Relaxed structures: Pm-3m NdZn(111) on Fm-3m Rh(111)

1 cell of NdZn(111) on 4 of Rh(111), with [01-1] along [10-1]; the film is strained by +3.9% and +3.9% in the plane and −2.9% along its normal. The learned potential PET-MAD placed the film on the substrate, for up to three pairs of terminations. DFT then relaxed up to 6 Å on each side of the interface, with the rest of the substrate held and the rest of the film rigid, and the same atoms of each slab alone.

The interface (6 Nd, 24 Rh and 6 Zn atoms), relaxed in r2SCAN+rVV10:
36
Lattice="5.3662 0 0 -2.6831 4.6473 0 0 0 38.4" pbc="T T F"
Rh 1.344 0.774 7.367
Rh 4.027 0.774 7.367
Rh 0.002 3.098 7.367
Rh 2.685 3.098 7.367
Rh 0.001 1.547 9.506
Rh 2.684 1.547 9.506
Rh -1.341 3.871 9.506
Rh 1.342 3.871 9.506
Rh 0.006 0.005 11.668
Rh 2.689 0.005 11.668
Rh -1.336 2.328 11.668
Rh 1.347 2.328 11.668
Rh 1.34 0.782 13.833
Rh 4.026 0.773 13.874
Rh 0.007 3.108 13.874
Rh 2.679 3.107 13.871
Rh 0.041 1.532 16.009
Rh 2.654 1.529 16.001
Rh -1.333 3.917 16.001
Rh 1.355 3.872 16.171
Rh -1.344 2.331 17.961
Rh 2.685 0.005 18.417
Rh 5.357 0.005 18.437
Rh 1.339 2.338 18.434
Nd -1.339 2.33 20.38
Zn 1.345 0.781 20.521
Nd 1.344 3.88 21.353
Zn -1.324 2.322 23.161
Nd 1.348 0.78 23.748
Zn 1.355 3.874 24.942
Nd -1.328 2.325 25.966
Zn 1.353 0.775 27.143
Nd 1.354 3.867 28.016
Zn -1.326 2.318 29.286
Nd 1.359 0.768 30.33
Zn 1.357 3.867 30.909

The strained slab of Pm-3m NdZn(111) alone (6 Nd and 6 Zn atoms), relaxed in r2SCAN+rVV10:
12
Lattice="5.3662 0 0 -2.6831 4.6473 0 0 0 25.6" pbc="T T F"
Nd -1.302 2.308 7.367
Zn 1.385 0.755 8.195
Nd 1.342 3.883 9.335
Zn -1.35 2.341 10.327
Nd 1.335 0.793 11.36
Zn 1.346 3.886 12.361
Nd -1.337 2.337 13.385
Zn 1.344 0.787 14.562
Nd 1.345 3.879 15.435
Zn -1.335 2.33 16.704
Nd 1.351 0.78 17.749
Zn 1.348 3.879 18.327

The interface (6 Nd, 24 Rh and 6 Zn atoms), relaxed in r2SCAN+rVV10:
36
Lattice="5.3662 0 0 -2.6831 4.6473 0 0 0 38.4" pbc="T T F"
Rh 1.344 0.774 7.226
Rh 4.027 0.774 7.226
Rh 0.002 3.098 7.226
Rh 2.685 3.098 7.226
Rh 0.001 1.547 9.366
Rh 2.684 1.547 9.366
Rh -1.341 3.871 9.366
Rh 1.342 3.871 9.366
Rh 0.006 0.005 11.528
Rh 2.689 0.005 11.528
Rh -1.336 2.328 11.528
Rh 1.347 2.328 11.528
Rh 1.345 0.779 13.726
Rh 4.034 0.78 13.728
Rh 0.005 3.097 13.729
Rh 2.689 3.101 13.711
Rh 2.692 1.565 15.878
Rh -1.346 3.866 15.878
Rh 1.361 3.868 15.878
Rh 0.013 1.547 15.951
Rh 2.687 0.004 17.947
Rh 1.366 2.337 18.157
Rh 4.009 2.339 18.159
Rh 2.689 4.628 18.155
Zn 0.003 1.551 20.105
Zn 2.688 3.1 20.313
Nd 2.687 0.001 20.528
Nd -0.014 1.551 23.014
Zn -0.003 4.643 23.945
Nd 2.673 3.096 24.929
Zn -0.01 1.547 25.952
Nd -0.01 4.641 27.079
Zn 2.672 3.092 28.073
Nd -0.007 1.537 29.114
Zn -0.004 4.628 30.265
Nd 2.682 3.078 31.052

The strained slab of Pm-3m NdZn(111) alone (6 Nd and 6 Zn atoms), relaxed in r2SCAN+rVV10:
12
Lattice="5.3662 0 0 -2.6831 4.6473 0 0 0 25.6" pbc="T T F"
Zn -0.008 1.553 7.351
Nd 0.003 4.644 8.108
Zn 2.683 3.097 8.988
Nd -0.01 1.555 10.206
Zn 2.67 0.007 11.173
Nd 2.67 3.106 12.206
Zn -0.013 1.557 13.229
Nd 2.67 0.003 14.356
Zn 2.669 3.102 15.351
Nd -0.01 1.546 16.391
Zn -0.006 4.638 17.542
Nd 2.679 3.087 18.329
